Relaxed structures from a DFT study of Br2 adsorbed on bare CoSi2(111), ending in a Si-Co-Si trilayer

They can include metastable forms and reference structures, such as a clean host or a free molecule. Learned potentials proposed many of the starting structures, and made any amorphous part.

A slab (Br2Co27Si54), relaxed in vdW-DF2 with the first 27 atoms held:
83
Lattice="11.6053 0 0 -5.8027 10.0505 0 0 0 25.77" pbc="T T F"
Si 0 0 5.154
Si 3.869 0 5.154
Si 7.737 0 5.154
Si -1.934 3.35 5.154
Si 1.934 3.35 5.154
Si 5.802 3.35 5.154
Si -3.869 6.7 5.154
Si 0 6.7 5.154
Si 3.869 6.7 5.154
Co 0 2.234 5.944
Co 3.869 2.234 5.944
Co 7.737 2.234 5.944
Co -1.934 5.584 5.944
Co 1.934 5.584 5.944
Co 5.802 5.584 5.944
Co -3.869 8.934 5.944
Co 0 8.934 5.944
Co 3.869 8.934 5.944
Si 1.934 1.116 6.733
Si 5.802 1.116 6.733
Si 9.671 1.116 6.733
Si 0 4.466 6.733
Si 3.869 4.466 6.733
Si 7.737 4.466 6.733
Si -1.934 7.817 6.733
Si 1.934 7.817 6.733
Si 5.802 7.817 6.733
Si 0.017 2.241 8.286
Si 3.867 2.214 8.275
Si 7.729 2.228 8.283
Si -1.928 5.596 8.285
Si 1.943 5.57 8.281
Si 5.818 5.59 8.273
Si -3.841 8.921 8.278
Si 0.005 8.925 8.283
Si 3.87 8.931 8.286
Co 1.944 1.095 9.126
Co 5.789 1.101 9.143
Co 9.678 1.124 9.106
Co 0.004 4.482 9.144
Co 3.885 4.456 9.092
Co 7.742 4.468 9.115
Co 1.928 7.796 9.134
Co 5.819 7.823 9.108
Co -1.912 7.822 9.182
Si 1.946 3.344 9.91
Si 5.822 3.342 9.938
Si 3.887 6.689 9.904
Si 1.941 10.047 9.91
Si 3.863 0.001 10.017
Si -1.931 3.349 9.957
Si -3.865 6.695 9.962
Si 0.006 6.701 10.017
Si -5.802 10.049 9.959
Si 3.949 4.429 11.434
Si 1.935 1.108 11.489
Si 5.803 1.108 11.509
Si 9.678 1.117 11.472
Si 0.014 4.483 11.516
Si 7.746 4.461 11.478
Si 2 7.761 11.492
Si 5.809 7.814 11.47
Si -1.911 7.827 11.551
Co 11.596 0.011 12.326
Co -1.91 3.342 12.323
Co 1.951 3.349 12.256
Co 5.85 3.321 12.316
Co -3.854 6.708 12.334
Co 3.914 6.653 12.261
Co 1.96 10.018 12.256
Co 3.821 0.027 12.417
Co 0.012 6.724 12.416
Si 0.058 8.981 12.935
Si 0.006 2.238 13.022
Si 7.775 2.214 13.037
Si 3.872 2.349 12.994
Si -2.01 5.526 13.004
Si 2.044 5.521 12.979
Si 5.821 5.56 13.047
Si -3.982 8.9 13.017
Si 3.88 8.906 13.018
Br 0.854 6.199 14.996
Br -1.095 9.608 14.988

A slab (Br2Co27Si54), relaxed in RPBE with the first 27 atoms held:
83
Lattice="11.4353 0 0 -5.7177 9.9033 0 0 0 25.3925" pbc="T T F"
Si 0 0 5.079
Si 3.812 0 5.079
Si 7.624 0 5.079
Si -1.905 3.301 5.079
Si 1.905 3.301 5.079
Si 5.717 3.301 5.079
Si -3.812 6.602 5.079
Si 0 6.602 5.079
Si 3.812 6.602 5.079
Co 0 2.201 5.856
Co 3.812 2.201 5.856
Co 7.624 2.201 5.856
Co -1.906 5.502 5.856
Co 1.905 5.502 5.856
Co 5.717 5.502 5.856
Co -3.812 8.803 5.856
Co 0 8.803 5.856
Co 3.812 8.803 5.856
Si 1.905 1.1 6.635
Si 5.717 1.1 6.635
Si 9.529 1.1 6.635
Si 0 4.401 6.635
Si 3.812 4.401 6.635
Si 7.624 4.401 6.635
Si -1.906 7.702 6.635
Si 1.905 7.702 6.635
Si 5.717 7.702 6.635
Si 0.018 2.205 8.173
Si 3.813 2.186 8.158
Si 7.612 2.196 8.167
Si -1.902 5.517 8.168
Si 1.908 5.495 8.163
Si 5.731 5.507 8.156
Si -3.784 8.788 8.162
Si -0.002 8.798 8.161
Si 3.81 8.797 8.169
Co 1.925 1.076 8.989
Co 5.701 1.084 9.003
Co 9.536 1.104 8.968
Co 0.004 4.418 9.002
Co 3.822 4.397 8.955
Co 7.626 4.402 8.972
Co -1.881 7.709 9.041
Co 1.891 7.685 8.998
Co 5.734 7.706 8.965
Si 1.917 3.293 9.739
Si 3.827 6.597 9.735
Si 1.911 9.901 9.744
Si -1.904 3.302 9.779
Si 5.731 3.294 9.771
Si -3.805 6.598 9.792
Si -5.712 9.899 9.78
Si 0.003 6.601 9.864
Si -1.906 9.899 9.866
Si 1.915 1.086 11.313
Si 5.714 1.098 11.326
Si 9.537 1.1 11.292
Si 0.009 4.418 11.33
Si 3.874 4.381 11.259
Si 7.622 4.396 11.291
Si 1.949 7.656 11.316
Si 5.721 7.696 11.284
Si -1.882 7.71 11.373
Co -0.004 0.008 12.117
Co -1.89 3.296 12.112
Co 1.916 3.299 12.051
Co 5.746 3.282 12.118
Co -3.801 6.609 12.13
Co 3.842 6.57 12.062
Co 1.922 9.879 12.061
Co 3.773 0.025 12.277
Co 0.006 6.617 12.27
Si 3.808 2.301 12.739
Si 2.005 5.441 12.745
Si 0.056 8.842 12.724
Si 0.003 2.203 12.757
Si 7.654 2.192 12.772
Si -1.974 5.451 12.753
Si 5.734 5.488 12.792
Si -3.907 8.77 12.767
Si 3.828 8.784 12.751
Br 0.794 6.121 14.691
Br -1.125 9.521 14.696
